Relaxed structures from a DFT study of these cases:
- tricarbonyl(trimethylenemethane)ruthenium adsorbed on a full inhibitor layer of ethanol (bound by EtOH + OH* → C2H5O* + H2O; 5.6 per nm²) on Cu2O(100) with 5.6 bridging OH per nm² (a model of copper's native oxide)
- the reaction [C2H5O]* + Ru(tmm)(CO)3 → [C2H5O]Ru(tmm)(CO)2* + CO (Ru(tmm)(CO)3 = tricarbonyl(trimethylenemethane)ruthenium) at a full inhibitor layer of ethanol (bound by EtOH + OH* → C2H5O* + H2O; 5.6 per nm²) on Cu2O(100) with 5.6 bridging OH per nm² (a model of copper's native oxide)
- tricarbonyl(trimethylenemethane)ruthenium adsorbed on a full inhibitor layer of ethanol (bound by EtOH + OH* → C2H5O* + H2O; 5.6 per nm²), less one molecule per cell, on Cu2O(100) with 5.6 bridging OH per nm² (a model of copper's native oxide)
- the reaction O-H* + Ru(tmm)(CO)3 → O-Ru(CO)3(tmm·H)* (Ru(tmm)(CO)3 = tricarbonyl(trimethylenemethane)ruthenium) at a full inhibitor layer of ethanol (bound by EtOH + OH* → C2H5O* + H2O; 5.6 per nm²), less one molecule per cell, on Cu2O(100) with 5.6 bridging OH per nm² (a model of copper's native oxide)
- the reaction Ru(tmm)(CO)3 → Ru(tmm)(CO)2* + CO (Ru(tmm)(CO)3 = tricarbonyl(trimethylenemethane)ruthenium) at a full inhibitor layer of ethanol (bound by EtOH + OH* → C2H5O* + H2O; 5.6 per nm²), less one molecule per cell, on Cu2O(100) with 5.6 bridging OH per nm² (a model of copper's native oxide)
- the reaction [C2H5O]* + Ru(tmm)(CO)3 → [C2H5O]Ru(tmm)(CO)2* + CO (Ru(tmm)(CO)3 = tricarbonyl(trimethylenemethane)ruthenium) at a full inhibitor layer of ethanol (bound by EtOH + OH* → C2H5O* + H2O; 5.6 per nm²), less one molecule per cell, on Cu2O(100) with 5.6 bridging OH per nm² (a model of copper's native oxide)

They can include metastable forms and reference structures, such as a clean host or a free molecule. Learned potentials proposed many of the starting structures, and made any amorphous part.

A slab (C21Cu64H50O43Ru), relaxed in r2SCAN+rVV10 with the first 56 atoms held:
179
Lattice="11.9648 0 0 0 11.9648 0 0 0 30" pbc="T T F"
H 2.984 0.804 6.008
H 8.967 0.816 6.012
H 5.975 3.802 6.002
H 11.955 3.81 6.005
H 2.991 6.791 6.003
H 8.97 6.787 6
H 5.982 9.79 6.003
H 11.963 9.783 6.015
O 5.976 2.989 6.521
O 11.957 2.994 6.521
O 2.989 5.976 6.522
O 8.971 5.975 6.521
O 5.98 8.975 6.521
O 11.962 8.967 6.53
O 2.984 11.954 6.526
O 8.966 11.963 6.525
Cu 1.565 0.014 7.71
Cu 4.402 0.014 7.711
Cu 7.549 0.019 7.712
Cu 10.384 0.017 7.71
Cu 1.411 3.013 7.706
Cu 4.558 3.011 7.706
Cu 7.394 3.013 7.707
Cu 10.54 3.014 7.707
Cu 1.57 6.001 7.707
Cu 4.406 5.999 7.709
Cu 7.552 5.999 7.706
Cu 10.388 6.001 7.708
Cu 1.416 8.988 7.714
Cu 4.563 8.997 7.707
Cu 7.397 8.995 7.708
Cu 10.542 8.988 7.713
O 5.975 0.001 8.656
O 2.984 2.989 8.651
O 8.967 2.991 8.653
O 5.98 5.982 8.652
O 11.962 5.983 8.652
O 2.992 8.972 8.655
O 8.968 8.971 8.656
O 11.957 11.963 8.655
Cu 2.983 1.487 9.713
Cu 5.978 1.505 9.71
Cu 8.969 1.488 9.714
Cu 11.959 1.503 9.708
Cu 2.985 4.491 9.708
Cu 5.98 4.481 9.716
Cu 8.97 4.493 9.71
Cu 11.96 4.482 9.714
Cu 2.989 7.469 9.715
Cu 5.978 7.486 9.708
Cu 8.969 7.469 9.718
Cu 11.961 7.485 9.71
Cu 2.986 10.476 9.71
Cu 5.977 10.463 9.717
Cu 8.969 10.476 9.71
Cu 11.958 10.46 9.715
O 5.967 2.99 10.789
O 11.942 2.99 10.787
O 2.988 5.977 10.79
O 8.97 5.977 10.79
O 0 8.97 10.793
O 5.981 8.969 10.793
O 2.975 11.963 10.788
O 8.983 11.963 10.791
Cu 4.477 11.936 11.846
Cu 1.496 0.001 11.877
Cu 1.456 3.002 11.878
Cu 4.472 2.996 11.856
Cu 7.448 2.977 11.874
Cu 10.458 2.976 11.87
Cu 1.503 5.986 11.871
Cu 4.468 5.989 11.883
Cu 7.484 5.982 11.87
Cu 10.451 5.993 11.878
Cu 1.48 8.981 11.884
Cu 4.495 8.964 11.877
Cu 7.463 8.97 11.886
Cu 10.483 8.973 11.879
Cu 7.495 11.927 11.867
Cu 10.454 11.962 11.896
O 0.001 0.004 12.943
O 2.971 3.021 12.913
O 8.954 2.961 12.923
O 5.984 5.993 12.925
O 11.962 6.004 12.922
O 2.99 8.989 12.932
O 8.979 8.982 12.929
O 5.98 11.888 12.904
Cu 3.028 1.445 13.85
Cu 5.932 1.519 13.813
Cu 5.96 4.4 13.838
Cu 11.888 4.406 13.827
Cu 8.947 7.384 13.838
Cu 8.9 1.382 13.858
Cu -0.001 1.585 13.876
Cu 8.964 4.54 13.863
Cu 3.014 4.593 13.866
Cu 2.97 7.401 13.858
Cu 0.047 7.575 13.879
Cu 5.999 7.563 13.883
Cu 5.945 10.339 13.891
Cu 11.962 10.391 13.882
Cu 3.048 10.576 13.86
Cu 8.992 10.553 13.885
O 3.05 0.036 15.049
O 5.836 2.953 14.978
O 11.833 3.01 15.046
O 8.885 5.97 15.032
O 2.921 5.998 15.066
O 5.914 8.946 15.115
O 11.943 8.983 15.08
O 8.847 11.957 15.083
H 3.898 0.046 15.514
H 10.808 0.231 15.748
H 1.834 3.234 15.698
H 4.894 6.112 15.723
H 10.855 6.056 15.708
H 1.956 9.101 15.736
H 7.92 9.057 15.682
H 7.74 2.899 15.825
C 6.682 2.908 16.13
C 0.819 3.143 16.11
C 9.829 6.034 16.107
C 3.874 6.067 16.133
C 0.934 9.041 16.146
C 6.917 9.003 16.135
C 9.791 0.115 16.154
H 6.588 0.774 16.399
H 9.875 3.925 16.524
H 3.936 3.954 16.525
H 1.007 6.92 16.487
H 7.048 6.886 16.498
H 10.005 9.974 16.543
H 1.044 1.048 16.563
H 0.599 4.082 16.633
H 9.67 6.983 16.634
H 9.555 1.04 16.696
H 6.515 3.826 16.706
H 3.701 7.007 16.672
H 6.771 9.937 16.69
H 0.753 9.968 16.705
C 6.361 1.687 16.962
C 9.666 4.863 17.048
C 0.758 1.976 17.068
C 3.745 4.885 17.066
C 0.812 7.837 17.051
C 6.841 7.805 17.055
C 9.744 10.889 17.084
H 5.304 1.684 17.237
H 4.384 9.562 17.172
H 3.035 10.807 17.177
H 11.72 1.864 17.486
H 2.748 4.846 17.509
H 8.651 4.828 17.45
H 5.855 7.721 17.519
H 11.782 7.785 17.497
H 8.751 10.776 17.523
C 3.88 10.369 17.694
H 7.589 7.896 17.848
H 6.955 1.674 17.88
H 1.456 2.149 17.891
H 4.474 4.971 17.876
H 10.366 4.952 17.883
H 1.549 7.901 17.856
H 10.466 11.022 17.894
C 4.615 11.186 18.609
H 2.986 0.634 18.822
H 6.155 9.692 18.949
C 3.824 0.171 19.33
C 5.602 10.509 19.392
O 0.424 10.132 19.679
O 3.81 6.956 19.772
C 3.665 8.091 19.826
C 1.563 10.053 19.766
Ru 3.471 9.992 19.87
H 4.291 0.753 20.115
H 6.105 11.056 20.18
C 3.602 10.192 21.768
O 3.706 10.348 22.896

A slab (C21Cu64H50O43Ru), relaxed in r2SCAN+rVV10 with the first 56 atoms held:
179
Lattice="11.9648 0 0 0 11.9648 0 0 0 30" pbc="T T F"
H 2.984 0.804 6.008
H 8.967 0.816 6.012
H 5.975 3.802 6.002
H 11.955 3.81 6.005
H 2.991 6.791 6.003
H 8.97 6.787 6
H 5.982 9.79 6.003
H 11.963 9.783 6.015
O 5.976 2.989 6.521
O 11.957 2.994 6.521
O 2.989 5.976 6.522
O 8.971 5.975 6.521
O 5.98 8.975 6.521
O 11.962 8.967 6.53
O 2.984 11.954 6.526
O 8.966 11.963 6.525
Cu 1.565 0.014 7.71
Cu 4.402 0.014 7.711
Cu 7.549 0.019 7.712
Cu 10.384 0.017 7.71
Cu 1.411 3.013 7.706
Cu 4.558 3.011 7.706
Cu 7.394 3.013 7.707
Cu 10.54 3.014 7.707
Cu 1.57 6.001 7.707
Cu 4.406 5.999 7.709
Cu 7.552 5.999 7.706
Cu 10.388 6.001 7.708
Cu 1.416 8.988 7.714
Cu 4.563 8.997 7.707
Cu 7.397 8.995 7.708
Cu 10.542 8.988 7.713
O 5.975 0.001 8.656
O 2.984 2.989 8.651
O 8.967 2.991 8.653
O 5.98 5.982 8.652
O 11.962 5.983 8.652
O 2.992 8.972 8.655
O 8.968 8.971 8.656
O 11.957 11.963 8.655
Cu 2.983 1.487 9.713
Cu 5.978 1.505 9.71
Cu 8.969 1.488 9.714
Cu 11.959 1.503 9.708
Cu 2.985 4.491 9.708
Cu 5.98 4.481 9.716
Cu 8.97 4.493 9.71
Cu 11.96 4.482 9.714
Cu 2.989 7.469 9.715
Cu 5.978 7.486 9.708
Cu 8.969 7.469 9.718
Cu 11.961 7.485 9.71
Cu 2.986 10.476 9.71
Cu 5.977 10.463 9.717
Cu 8.969 10.476 9.71
Cu 11.958 10.46 9.715
O 0.131 2.991 10.791
O 5.883 2.992 10.799
O 2.998 5.973 10.78
O 8.973 5.981 10.792
O 5.9 8.972 10.79
O 11.909 8.967 10.796
O 2.987 11.961 10.787
O 9.014 11.962 10.779
Cu 7.517 0.021 11.838
Cu 4.504 0.067 11.814
Cu 7.43 3.018 11.797
Cu 10.547 3.015 11.785
Cu 1.454 11.94 11.798
Cu 4.482 5.944 11.867
Cu 1.51 5.978 11.854
Cu 7.468 5.982 11.858
Cu 10.471 5.974 11.872
Cu 1.414 8.979 11.902
Cu 4.399 8.987 11.864
Cu 7.389 8.981 11.87
Cu 10.398 8.968 11.86
Cu 10.492 11.945 11.874
Cu 1.555 2.837 11.973
Cu 4.45 2.882 11.964
O 8.993 3.034 12.764
O 6 0.084 12.869
O 0.025 5.974 12.922
O 5.974 5.951 12.936
O 8.888 9.012 12.922
O 0.027 11.906 12.944
O 2.915 9.046 12.96
O 3.014 2.636 13.095
Cu 3.123 10.827 13.541
Cu 8.993 1.462 13.735
Cu 8.934 4.614 13.726
Cu 3.017 7.35 13.676
Cu 11.745 1.581 13.765
Cu 5.888 7.566 13.821
Cu 11.677 10.318 13.845
Cu 5.83 10.48 13.796
Cu 6.184 1.596 13.892
Cu 3.017 4.308 13.857
Cu 6.131 4.391 13.903
Cu 11.878 4.396 13.862
Cu 8.879 7.429 13.865
Cu 11.733 7.527 13.873
Cu 8.94 10.596 13.864
Cu 3.328 1.17 14.369
O 2.968 5.88 14.807
O 5.729 9.039 14.935
O 8.865 0.1 14.989
O 11.607 2.964 14.99
O 8.778 5.967 14.993
O 11.406 8.928 15.036
C 2.352 11.696 14.99
O 6.258 2.984 15.111
H 8.267 3.277 15.601
H 4.878 5.758 15.628
H 10.813 0.018 15.74
H 10.724 6.116 15.727
H 7.659 8.906 15.714
H 1.56 2.882 15.843
H 2.113 8.908 15.755
O 1.562 11.584 15.83
H 4.616 2.395 15.948
C 3.855 6.04 15.928
H 1.397 7.311 16.039
C 9.783 0.178 16.096
O 3.783 1.912 16.071
C 0.509 2.776 16.136
C 7.317 2.997 16.087
C 9.711 5.86 16.078
C 6.639 9.143 16.052
H 3.879 7.103 16.184
C 0.033 8.947 16.348
H 9.741 4.813 16.391
C 1.416 8.348 16.387
H 6.641 10.181 16.394
H 9.74 1.197 16.498
H 0.367 1.751 16.486
H 7.437 1.983 16.471
H 4.403 10.803 16.485
H 0.046 9.978 16.705
H 9.481 10.12 16.742
H 6.865 4.97 16.788
H 6.269 0.357 16.932
H 3.369 4.156 16.856
H 0.271 4.775 16.901
H 6.277 7.183 16.867
H 9.255 7.788 16.915
H 11.335 8.378 17.006
C 3.41 5.22 17.108
C 0.171 3.742 17.244
C 6.972 3.961 17.192
C 9.319 6.746 17.234
C 6.219 8.229 17.175
C 9.431 11.129 17.157
H 1.802 8.356 17.411
H 2.424 5.536 17.45
H 5.201 8.459 17.489
C 4.093 10.924 17.52
H 8.425 11.302 17.543
H 11.118 3.584 17.607
H 8.355 6.452 17.645
H 6.039 3.665 17.675
H 7.761 3.973 17.949
H 4.112 5.347 17.935
H 3.314 10.253 17.862
C 5.949 0.442 17.967
H 10.065 6.672 18.029
H 6.879 8.373 18.033
H 10.14 11.198 17.986
Ru 3.8 1.098 18.123
H 0.858 3.592 18.078
C 1.973 0.926 18.476
C 5.028 11.437 18.465
H 6.64 0.92 18.651
O 0.884 0.698 18.796
C 4.002 2.675 19.117
C 4.451 11.763 19.743
O 4.146 3.536 19.874
H 3.679 11.114 20.14
H 5.075 0.283 20.484

A slab (C20Cu64H50O42Ru), relaxed in r2SCAN+rVV10 with the first 56 atoms held:
177
Lattice="11.9648 0 0 0 11.9648 0 0 0 30" pbc="T T F"
H 2.984 0.804 6.008
H 8.967 0.816 6.012
H 5.975 3.802 6.002
H 11.955 3.81 6.005
H 2.991 6.791 6.003
H 8.97 6.787 6
H 5.982 9.79 6.003
H 11.963 9.783 6.015
O 5.976 2.989 6.521
O 11.957 2.994 6.521
O 2.989 5.976 6.522
O 8.971 5.975 6.521
O 5.98 8.975 6.521
O 11.962 8.967 6.53
O 2.984 11.954 6.526
O 8.966 11.963 6.525
Cu 1.565 0.014 7.71
Cu 4.402 0.014 7.711
Cu 7.549 0.019 7.712
Cu 10.384 0.017 7.71
Cu 1.411 3.013 7.706
Cu 4.558 3.011 7.706
Cu 7.394 3.013 7.707
Cu 10.54 3.014 7.707
Cu 1.57 6.001 7.707
Cu 4.406 5.999 7.709
Cu 7.552 5.999 7.706
Cu 10.388 6.001 7.708
Cu 1.416 8.988 7.714
Cu 4.563 8.997 7.707
Cu 7.397 8.995 7.708
Cu 10.542 8.988 7.713
O 5.975 0.001 8.656
O 2.984 2.989 8.651
O 8.967 2.991 8.653
O 5.98 5.982 8.652
O 11.962 5.983 8.652
O 2.992 8.972 8.655
O 8.968 8.971 8.656
O 11.957 11.963 8.655
Cu 2.983 1.487 9.713
Cu 5.978 1.505 9.71
Cu 8.969 1.488 9.714
Cu 11.959 1.503 9.708
Cu 2.985 4.491 9.708
Cu 5.98 4.481 9.716
Cu 8.97 4.493 9.71
Cu 11.96 4.482 9.714
Cu 2.989 7.469 9.715
Cu 5.978 7.486 9.708
Cu 8.969 7.469 9.718
Cu 11.961 7.485 9.71
Cu 2.986 10.476 9.71
Cu 5.977 10.463 9.717
Cu 8.969 10.476 9.71
Cu 11.958 10.46 9.715
O 3.01 0.002 10.777
O 0.046 2.987 10.785
O 5.913 2.987 10.793
O 2.973 5.975 10.786
O 8.933 5.979 10.792
O 0.016 8.973 10.797
O 5.956 8.97 10.795
O 9.016 11.959 10.782
Cu 7.425 2.943 11.84
Cu 10.492 2.962 11.822
Cu 7.52 11.928 11.844
Cu 4.456 0.026 11.905
Cu 1.509 2.949 11.909
Cu 4.446 2.943 11.911
Cu 1.476 5.924 11.857
Cu 4.432 5.881 11.907
Cu 7.441 5.893 11.873
Cu 10.419 5.942 11.879
Cu 1.5 8.91 11.89
Cu 4.463 8.874 11.874
Cu 7.455 8.92 11.869
Cu 10.482 8.922 11.871
Cu 10.513 11.935 11.854
Cu 1.623 11.957 11.971
O 8.965 2.922 12.838
O 5.947 5.782 12.946
O 11.937 5.908 12.915
O 8.969 8.887 12.917
O 0.056 11.952 12.907
O 6.009 11.95 12.877
O 2.977 2.817 12.994
O 2.988 8.877 12.972
Cu 3.15 10.667 13.561
Cu 9.026 1.352 13.799
Cu 11.833 1.572 13.816
Cu 8.911 4.517 13.762
Cu 2.88 7.252 13.799
Cu 5.951 7.4 13.809
Cu 0.034 10.366 13.826
Cu 5.879 10.362 13.783
Cu 9.041 10.472 13.845
Cu 3.03 1.035 13.86
Cu 6.128 1.514 13.879
Cu 11.877 4.347 13.885
Cu 2.896 4.414 13.88
Cu 8.946 7.32 13.887
Cu 0.005 7.489 13.854
Cu 6.032 4.248 13.961
O 5.863 8.889 14.889
O 2.746 5.865 15.008
O 8.814 5.872 15.03
O 11.945 8.943 14.993
O 8.98 11.912 14.997
O 11.665 2.934 15.051
O 6.085 2.837 15.17
H 1.979 8.966 15.591
O 3.421 1.226 15.684
H 4.228 1.764 15.673
H 8.098 3.123 15.652
H 10.781 5.929 15.725
H 4.709 5.969 15.701
H 7.797 8.782 15.66
H 10.932 11.955 15.747
H 1.612 3.146 15.879
C 0.973 9.006 16.035
C 6.767 8.958 16.007
C 7.158 2.806 16.133
C 9.772 5.677 16.086
C 3.681 6.015 16.089
H 4.204 10.227 16.126
C 9.892 11.944 16.111
C 0.622 2.77 16.157
H 0.739 1.699 16.341
H 9.782 4.612 16.335
H 6.727 9.971 16.41
H 7.296 1.771 16.458
H 0.902 6.911 16.514
H 3.541 7.018 16.509
H 9.867 9.829 16.462
H 0.872 9.975 16.535
H 9.73 0.921 16.648
H 5.948 11.963 16.6
H 3.65 3.962 16.726
H 6.511 6.938 16.691
H 6.676 4.727 16.957
C 0.782 7.875 17.017
C 9.671 10.754 17.013
C 3.468 4.959 17.138
H 9.412 7.562 17.069
C 6.388 7.956 17.067
C 3.894 10.327 17.163
C 6.833 3.701 17.301
H 0.052 4.539 17.254
C 9.43 6.495 17.305
C 0.107 3.458 17.396
H 5.354 8.107 17.376
H 8.645 10.739 17.386
H 2.448 4.995 17.525
H 11.755 7.928 17.465
H 3.197 9.583 17.527
C 5.606 0.023 17.632
Ru 3.399 0.46 17.74
H 11.08 3.086 17.664
H 8.46 6.207 17.705
H 5.931 3.358 17.809
H 1.522 7.935 17.819
H 7.029 8.08 17.942
H 10.353 10.8 17.862
H 7.658 3.701 18.018
H 4.153 5.108 17.974
C 1.584 0.208 18.087
H 10.182 6.328 18.081
C 4.775 10.933 18.109
H 0.781 3.258 18.232
H 6.225 0.566 18.336
O 0.496 11.96 18.426
C 3.462 2.057 18.724
C 4.149 11.205 19.379
O 3.519 2.914 19.498
H 3.442 10.483 19.771
H 4.71 11.756 20.126

A slab (C21Cu64H50O43Ru), relaxed in r2SCAN+rVV10 with the first 56 atoms held:
179
Lattice="11.9648 0 0 0 11.9648 0 0 0 30" pbc="T T F"
H 2.984 0.804 6.008
H 8.967 0.816 6.012
H 5.975 3.802 6.002
H 11.955 3.81 6.005
H 2.991 6.791 6.003
H 8.97 6.787 6
H 5.982 9.79 6.003
H 11.963 9.783 6.015
O 5.976 2.989 6.521
O 11.957 2.994 6.521
O 2.989 5.976 6.522
O 8.971 5.975 6.521
O 5.98 8.975 6.521
O 11.962 8.967 6.53
O 2.984 11.954 6.526
O 8.966 11.963 6.525
Cu 1.565 0.014 7.71
Cu 4.402 0.014 7.711
Cu 7.549 0.019 7.712
Cu 10.384 0.017 7.71
Cu 1.411 3.013 7.706
Cu 4.558 3.011 7.706
Cu 7.394 3.013 7.707
Cu 10.54 3.014 7.707
Cu 1.57 6.001 7.707
Cu 4.406 5.999 7.709
Cu 7.552 5.999 7.706
Cu 10.388 6.001 7.708
Cu 1.416 8.988 7.714
Cu 4.563 8.997 7.707
Cu 7.397 8.995 7.708
Cu 10.542 8.988 7.713
O 5.975 0.001 8.656
O 2.984 2.989 8.651
O 8.967 2.991 8.653
O 5.98 5.982 8.652
O 11.962 5.983 8.652
O 2.992 8.972 8.655
O 8.968 8.971 8.656
O 11.957 11.963 8.655
Cu 2.983 1.487 9.713
Cu 5.978 1.505 9.71
Cu 8.969 1.488 9.714
Cu 11.959 1.503 9.708
Cu 2.985 4.491 9.708
Cu 5.98 4.481 9.716
Cu 8.97 4.493 9.71
Cu 11.96 4.482 9.714
Cu 2.989 7.469 9.715
Cu 5.978 7.486 9.708
Cu 8.969 7.469 9.718
Cu 11.961 7.485 9.71
Cu 2.986 10.476 9.71
Cu 5.977 10.463 9.717
Cu 8.969 10.476 9.71
Cu 11.958 10.46 9.715
O 8.999 -0.001 10.788
O 5.898 2.991 10.791
O 11.944 2.989 10.786
O 2.984 5.979 10.769
O 8.985 5.98 10.78
O 0.152 8.968 10.793
O 5.855 8.966 10.794
O 2.984 11.962 10.809
Cu 10.43 2.978 11.834
Cu 1.514 5.951 11.843
Cu 4.461 5.951 11.841
Cu 7.482 5.959 11.831
Cu 10.5 5.971 11.819
Cu 7.403 8.986 11.793
Cu 10.564 9.007 11.787
Cu 7.485 11.955 11.831
Cu 1.414 2.853 11.931
Cu 4.427 2.882 11.906
Cu 7.394 2.997 11.862
Cu 4.489 11.946 11.881
Cu 1.478 11.956 11.871
Cu 10.483 11.957 11.883
Cu 1.556 9.083 12.013
Cu 4.436 9.057 11.983
O 8.983 9.054 12.735
O 8.921 3.024 12.887
O 0.03 5.934 12.889
O 5.971 5.899 12.864
O 6.012 11.921 12.923
O 2.921 2.758 12.975
O 0.006 11.935 12.97
O 3.013 9.193 13.164
Cu 2.946 4.438 13.713
Cu 9.048 7.47 13.664
Cu 11.849 7.598 13.681
Cu 8.825 1.41 13.772
Cu 6.032 1.571 13.846
Cu 11.734 1.589 13.842
Cu 5.904 4.32 13.798
Cu 11.79 4.325 13.766
Cu 9.072 4.621 13.795
Cu 5.995 7.482 13.786
Cu 6.103 10.297 13.825
Cu 11.863 10.27 13.81
Cu 8.945 10.567 13.789
Cu 3.102 7.478 13.854
Cu 3.318 1.401 14.151
Cu 3.417 10.703 14.187
O 2.936 5.908 14.842
O 9.043 6.101 14.914
O 8.706 -0.001 14.985
O 6.088 8.85 15.021
O 5.962 2.983 15.081
O 11.513 2.999 15.052
O 11.803 8.866 15.061
O 3.783 0.127 15.355
H 11.007 6.156 15.614
H 8.09 8.669 15.577
H 7.745 3.886 15.681
H 4.814 5.95 15.734
H 10.489 0.625 15.825
H 1.264 7.567 15.815
H 1.776 9.244 15.756
H 6.129 11.236 15.812
O 0.606 11.645 15.817
H 1.402 2.736 15.95
C 7.015 3.149 16.04
C 3.779 5.671 15.978
C 9.973 6.258 15.986
C 0.914 8.593 15.972
C 7.086 8.706 16.032
C 9.529 0.207 16.135
H 7.555 2.203 16.15
C 0.408 3.142 16.189
H 3.781 4.597 16.188
H 6.962 6.571 16.279
H 10.221 10.141 16.321
H 0.55 4.213 16.387
H 9.878 7.28 16.37
C 1.587 11.735 16.403
H 5.925 0.877 16.476
H 9.768 4.24 16.64
H 4.449 9.627 16.626
H 7.056 9.594 16.664
C 6.158 11.809 16.735
H 9.045 0.973 16.757
C 6.848 7.479 16.878
C 9.748 10.911 16.936
H 3.332 7.511 17.006
C 9.714 5.241 17.069
H 7.167 11.778 17.144
C 3.298 6.434 17.189
H 6.004 4.584 17.302
H 5.849 7.506 17.315
H 8.814 10.513 17.335
Ru 3.136 0.088 17.436
H 11.831 1.392 17.374
C 11.788 2.478 17.425
C 6.442 3.586 17.37
H 2.272 6.152 17.438
C 0.482 8.75 17.416
H 10.745 2.761 17.549
H 8.728 5.381 17.511
H 11.597 8.101 17.638
H 0.194 9.772 17.65
C 4.337 10.177 17.556
C 2.969 1.988 17.712
H 5.658 2.897 17.686
H 7.579 7.443 17.691
H 10.405 11.129 17.782
C 5.203 11.296 17.764
H 10.468 5.321 17.857
O 2.986 3.071 18.079
H 7.221 3.603 18.136
H 3.931 6.208 18.051
H 1.308 8.47 18.075
H 0.364 2.802 18.316
H 4.008 9.6 18.414
C 4.984 0.157 18.868
H 5.545 1.08 18.947
C 2.265 11.671 19.042
H 4.585 11.731 19.796
O 1.65 11.408 19.974

A slab (C21Cu64H50O43Ru), relaxed in r2SCAN+rVV10 with the first 56 atoms held:
179
Lattice="11.9648 0 0 0 11.9648 0 0 0 30" pbc="T T F"
H 2.984 0.804 6.008
H 8.967 0.816 6.012
H 5.975 3.802 6.002
H 11.955 3.81 6.005
H 2.991 6.791 6.003
H 8.97 6.787 6
H 5.982 9.79 6.003
H 11.963 9.783 6.015
O 5.976 2.989 6.521
O 11.957 2.994 6.521
O 2.989 5.976 6.522
O 8.971 5.975 6.521
O 5.98 8.975 6.521
O 11.962 8.967 6.53
O 2.984 11.954 6.526
O 8.966 11.963 6.525
Cu 1.565 0.014 7.71
Cu 4.402 0.014 7.711
Cu 7.549 0.019 7.712
Cu 10.384 0.017 7.71
Cu 1.411 3.013 7.706
Cu 4.558 3.011 7.706
Cu 7.394 3.013 7.707
Cu 10.54 3.014 7.707
Cu 1.57 6.001 7.707
Cu 4.406 5.999 7.709
Cu 7.552 5.999 7.706
Cu 10.388 6.001 7.708
Cu 1.416 8.988 7.714
Cu 4.563 8.997 7.707
Cu 7.397 8.995 7.708
Cu 10.542 8.988 7.713
O 5.975 0.001 8.656
O 2.984 2.989 8.651
O 8.967 2.991 8.653
O 5.98 5.982 8.652
O 11.962 5.983 8.652
O 2.992 8.972 8.655
O 8.968 8.971 8.656
O 11.957 11.963 8.655
Cu 2.983 1.487 9.713
Cu 5.978 1.505 9.71
Cu 8.969 1.488 9.714
Cu 11.959 1.503 9.708
Cu 2.985 4.491 9.708
Cu 5.98 4.481 9.716
Cu 8.97 4.493 9.71
Cu 11.96 4.482 9.714
Cu 2.989 7.469 9.715
Cu 5.978 7.486 9.708
Cu 8.969 7.469 9.718
Cu 11.961 7.485 9.71
Cu 2.986 10.476 9.71
Cu 5.977 10.463 9.717
Cu 8.969 10.476 9.71
Cu 11.958 10.46 9.715
O 3.021 0.004 10.789
O 0.102 2.99 10.784
O 5.9 2.994 10.788
O 3.171 5.978 10.78
O 8.898 5.973 10.794
O 0.057 8.967 10.79
O 5.84 8.969 10.802
O 8.858 11.96 10.778
Cu 10.497 5.934 11.726
Cu 1.454 0.009 11.752
Cu 10.518 2.923 11.778
Cu 7.414 2.958 11.825
Cu 1.63 5.966 11.767
Cu 10.454 8.951 11.764
Cu 10.374 11.939 11.812
Cu 1.574 2.945 11.912
Cu 7.335 8.92 11.878
Cu 1.522 9.126 11.918
Cu 4.51 11.942 11.869
Cu 7.383 11.877 11.877
Cu 4.482 2.944 11.963
Cu 4.599 6.003 11.956
Cu 7.452 6.011 11.951
Cu 4.386 9.144 11.954
O 0.083 5.947 12.734
O 8.975 2.854 12.782
O 8.927 8.893 12.8
O 11.913 11.925 12.806
O 5.939 11.804 13.015
O 3.02 2.91 13.076
O 6.029 6.093 13.122
O 2.938 9.373 13.052
Cu 9.308 7.26 13.615
Cu 8.841 1.282 13.732
Cu 6.076 1.572 13.714
Cu 0.041 4.358 13.673
Cu 9.201 4.402 13.732
Cu 0.014 7.534 13.684
Cu 2.905 7.676 13.729
Cu 11.739 10.341 13.716
Cu 2.841 1.216 13.789
Cu 0.008 1.524 13.768
Cu 2.942 4.595 13.827
Cu 5.504 7.837 13.752
Cu 8.936 10.464 13.78
Cu 6.006 4.434 13.91
Cu 6.148 10.207 13.968
H 2.796 10.831 14.178
O 2.661 11.622 14.742
O 9.315 5.852 14.848
O 2.801 6.161 14.818
H 7.887 8.035 14.841
O 11.866 2.974 14.909
O 11.721 8.915 14.906
O 6.025 2.94 15.001
O 8.767 11.87 14.995
H 5.121 0.352 15.267
O 6.116 8.949 15.422
H 11.273 5.84 15.546
H 1.732 9.194 15.514
H 10.753 0.166 15.569
H 4.708 6.2 15.636
H 1.823 2.979 15.696
H 7.976 3.257 15.663
H 6.857 6.19 15.831
C 7.348 8.275 15.767
C 10.239 5.905 15.927
C 0.723 9.114 15.946
C 9.752 0.083 16.02
C 7.022 2.847 16.027
C 0.779 3.062 16.032
C 3.664 6.298 15.957
H 7.196 1.785 16.242
C 5.337 11.889 16.247
H 7.99 8.965 16.32
H 6.426 11.586 16.277
H 10.143 6.891 16.396
H 3.537 7.313 16.353
H 0.497 10.082 16.409
H 9.544 1.039 16.516
H 3.578 1.991 16.496
H 10.121 3.83 16.45
H 0.664 4.058 16.472
H 0.889 7.049 16.492
C 7.078 7.001 16.526
H 9.974 9.969 16.527
H 0.654 1.001 16.638
H 3.534 4.267 16.643
Cu 3.211 11.39 16.589
C 9.995 4.803 16.931
C 3.363 5.276 17.026
C 0.685 8.008 16.973
C 9.734 10.916 17.02
C 0.463 1.995 17.054
H 6.447 4.625 17.109
H 7.952 6.712 17.11
H 6.238 7.124 17.213
C 6.584 3.559 17.287
H 8.988 4.863 17.342
C 4.849 0.577 17.449
C 3.804 1.464 17.417
H 11.383 2.055 17.36
H 2.331 5.359 17.371
Ru 5.55 10.041 17.361
H 11.679 7.962 17.47
H 8.753 10.835 17.495
H 5.644 3.149 17.651
H 1.449 8.171 17.735
H 10.71 4.879 17.755
H 10.474 11.094 17.805
H 1.086 2.121 17.941
H 4.024 5.428 17.883
C 2.182 10.917 17.977
H 7.339 3.435 18.067
C 4.35 9.013 18.247
H 3.334 1.797 18.333
C 6.774 9.273 18.525
C 5.347 11.756 18.603
H 6.369 0.061 18.884
O 3.648 8.343 18.876
O 1.551 10.827 18.923
O 7.538 8.907 19.303
H 4.702 11.746 19.48
